Relaxed structures from a DFT study of CO2 adsorbed on Si(100)-(2×1), with one H on each dimer atom

They can include metastable forms and reference structures, such as a clean host or a free molecule. Learned potentials proposed many of the starting structures, and made any amorphous part.

A slab (CH24O2Si56), relaxed in r2SCAN+rVV10 with the first 32 atoms held:
83
Lattice="10.8715 0 0 0 10.8715 0 0 0 27" pbc="T T F"
H 0.806 0.806 5.006
H 6.239 0.804 5
H 1.912 1.912 5.006
H 7.35 1.914 5
H 3.524 3.524 5.006
H 8.957 3.522 5
H 4.63 4.63 5.006
H 10.068 4.632 5
H 0.804 6.239 5
H 6.242 6.242 5.006
H 7.348 7.348 5.006
H 1.914 7.35 5
H 3.522 8.957 5
H 8.959 8.959 5.006
H 4.632 10.068 5
H 10.066 10.066 5.006
Si 0 0 5.928
Si 5.436 0 5.928
Si 2.718 2.718 5.928
Si 8.154 2.718 5.928
Si 0 5.436 5.928
Si 5.436 5.436 5.928
Si 2.718 8.154 5.928
Si 8.154 8.154 5.928
Si 4.077 1.359 7.287
Si 9.513 1.359 7.287
Si 1.359 4.077 7.287
Si 6.795 4.077 7.287
Si 4.077 6.795 7.287
Si 9.513 6.795 7.287
Si 1.359 9.513 7.287
Si 6.795 9.513 7.287
Si 8.131 0.024 8.643
Si 5.459 2.696 8.643
Si 10.849 2.741 8.643
Si 8.176 5.413 8.643
Si 2.695 5.46 8.644
Si 0.025 8.131 8.644
Si 5.412 8.177 8.644
Si 2.741 10.847 8.644
Si 1.359 1.357 9.917
Si 4.078 4.08 9.917
Si 6.792 6.794 9.917
Si 9.515 9.514 9.917
Si 6.794 1.359 10.083
Si 9.514 4.078 10.083
Si 1.363 6.798 10.086
Si 4.074 9.51 10.086
Si 0.002 -0.001 11.237
Si 2.718 2.72 11.228
Si 5.433 5.44 11.238
Si 8.153 8.155 11.228
Si 8.153 2.719 11.481
Si 0.003 5.438 11.481
Si 2.72 8.153 11.497
Si 5.435 10.869 11.481
Si 9.587 1.285 12.722
Si 4.002 1.437 12.717
Si 1.438 4.003 12.721
Si 6.719 4.153 12.723
Si 4.155 6.718 12.742
Si 9.435 6.871 12.717
Si 6.87 9.434 12.721
Si 1.282 9.59 12.736
Si 2.207 0.523 13.937
Si 0.502 2.22 13.939
Si 4.931 3.221 13.94
Si 3.228 4.92 13.949
Si 7.652 5.941 13.94
Si 5.953 7.645 13.949
Si 10.35 8.666 13.937
Si 8.652 10.371 13.939
H 2.591 0.179 15.339
H 0.128 2.596 15.335
H 5.309 2.837 15.333
H 2.846 5.268 15.348
H 8.036 5.563 15.333
H 5.605 8.026 15.348
H 10.695 8.282 15.339
H 8.276 10.744 15.335
O 2.745 8.133 15.667
C 2.227 8.652 16.569
O 1.714 9.166 17.472

A slab (CH24O2Si56), relaxed in r2SCAN+rVV10 with the first 32 atoms held:
83
Lattice="10.8715 0 0 0 10.8715 0 0 0 27" pbc="T T F"
H 0.806 0.806 5.006
H 6.239 0.804 5
H 1.912 1.912 5.006
H 7.35 1.914 5
H 3.524 3.524 5.006
H 8.957 3.522 5
H 4.63 4.63 5.006
H 10.068 4.632 5
H 0.804 6.239 5
H 6.242 6.242 5.006
H 7.348 7.348 5.006
H 1.914 7.35 5
H 3.522 8.957 5
H 8.959 8.959 5.006
H 4.632 10.068 5
H 10.066 10.066 5.006
Si 0 0 5.928
Si 5.436 0 5.928
Si 2.718 2.718 5.928
Si 8.154 2.718 5.928
Si 0 5.436 5.928
Si 5.436 5.436 5.928
Si 2.718 8.154 5.928
Si 8.154 8.154 5.928
Si 4.077 1.359 7.287
Si 9.513 1.359 7.287
Si 1.359 4.077 7.287
Si 6.795 4.077 7.287
Si 4.077 6.795 7.287
Si 9.513 6.795 7.287
Si 1.359 9.513 7.287
Si 6.795 9.513 7.287
Si 8.131 0.023 8.644
Si 5.459 2.695 8.644
Si 10.848 2.743 8.644
Si 8.178 5.413 8.644
Si 2.694 5.459 8.644
Si 0.023 8.13 8.644
Si 5.413 8.177 8.643
Si 2.741 10.849 8.643
Si 1.36 1.361 9.917
Si 4.075 4.076 9.918
Si 6.797 6.796 9.917
Si 9.512 9.511 9.917
Si 6.796 1.361 10.083
Si 9.516 4.08 10.086
Si 1.356 6.791 10.086
Si 4.076 9.512 10.082
Si 0 0.001 11.229
Si 2.716 2.72 11.236
Si 5.437 5.436 11.229
Si 8.156 8.151 11.236
Si 5.436 0 11.48
Si 8.157 2.721 11.483
Si 0 5.436 11.497
Si 2.716 8.151 11.481
Si 9.592 1.285 12.722
Si 4.001 1.433 12.721
Si 1.435 3.997 12.738
Si 6.721 4.156 12.722
Si 4.154 6.719 12.719
Si 9.433 6.87 12.738
Si 6.869 9.437 12.721
Si 1.283 9.589 12.719
Si 2.215 0.501 13.94
Si 0.512 2.2 13.949
Si 4.938 3.219 13.938
Si 3.239 4.922 13.937
Si 7.636 5.947 13.949
Si 5.937 7.651 13.94
Si 10.358 8.675 13.937
Si 8.655 10.373 13.938
H 2.594 0.118 15.333
H 0.134 2.551 15.348
H 5.313 2.845 15.334
H 2.897 5.301 15.341
H 7.987 5.57 15.348
H 5.554 8.03 15.333
H 10.737 8.333 15.341
H 8.281 10.749 15.334
O 10.846 5.41 15.611
C 0.516 5.953 16.484
O 1.053 6.491 17.36

A slab (CH24O2Si56), relaxed in r2SCAN+rVV10 with the first 32 atoms held:
83
Lattice="10.8715 0 0 0 10.8715 0 0 0 27" pbc="T T F"
H 0.806 0.806 5.006
H 6.239 0.804 5
H 1.912 1.912 5.006
H 7.35 1.914 5
H 3.524 3.524 5.006
H 8.957 3.522 5
H 4.63 4.63 5.006
H 10.068 4.632 5
H 0.804 6.239 5
H 6.242 6.242 5.006
H 7.348 7.348 5.006
H 1.914 7.35 5
H 3.522 8.957 5
H 8.959 8.959 5.006
H 4.632 10.068 5
H 10.066 10.066 5.006
Si 0 0 5.928
Si 5.436 0 5.928
Si 2.718 2.718 5.928
Si 8.154 2.718 5.928
Si 0 5.436 5.928
Si 5.436 5.436 5.928
Si 2.718 8.154 5.928
Si 8.154 8.154 5.928
Si 4.077 1.359 7.287
Si 9.513 1.359 7.287
Si 1.359 4.077 7.287
Si 6.795 4.077 7.287
Si 4.077 6.795 7.287
Si 9.513 6.795 7.287
Si 1.359 9.513 7.287
Si 6.795 9.513 7.287
Si 8.131 0.023 8.644
Si 5.459 2.696 8.643
Si 10.849 2.741 8.644
Si 8.176 5.413 8.643
Si 2.695 5.461 8.644
Si 0.025 8.131 8.644
Si 5.411 8.177 8.644
Si 2.741 10.847 8.644
Si 1.358 1.357 9.917
Si 4.077 4.079 9.917
Si 6.793 6.795 9.917
Si 9.515 9.514 9.917
Si 6.794 1.359 10.083
Si 9.513 4.078 10.083
Si 1.362 6.798 10.086
Si 4.074 9.51 10.086
Si 2.718 2.717 11.228
Si 5.434 5.438 11.237
Si 8.155 8.154 11.228
Si 0.003 10.869 11.238
Si 5.433 -0.001 11.482
Si 8.154 2.718 11.481
Si 0.001 5.439 11.482
Si 2.716 8.156 11.497
Si 9.588 1.284 12.722
Si 3.998 1.434 12.721
Si 1.434 4 12.717
Si 6.721 4.152 12.722
Si 4.154 6.718 12.737
Si 9.438 6.875 12.721
Si 6.872 9.438 12.717
Si 1.281 9.591 12.741
Si 2.208 0.517 13.949
Si 0.504 2.216 13.94
Si 4.934 3.217 13.939
Si 3.229 4.914 13.937
Si 7.655 5.938 13.939
Si 5.958 7.643 13.937
Si 10.355 8.664 13.949
Si 8.655 10.368 13.94
H 2.588 0.169 15.348
H 0.126 2.6 15.333
H 5.308 2.841 15.335
H 2.845 5.258 15.339
H 8.031 5.564 15.335
H 5.614 8.027 15.339
H 10.703 8.284 15.348
H 8.271 10.746 15.333
O 2.689 8.183 15.661
C 3.209 7.663 16.56
O 3.725 7.147 17.461
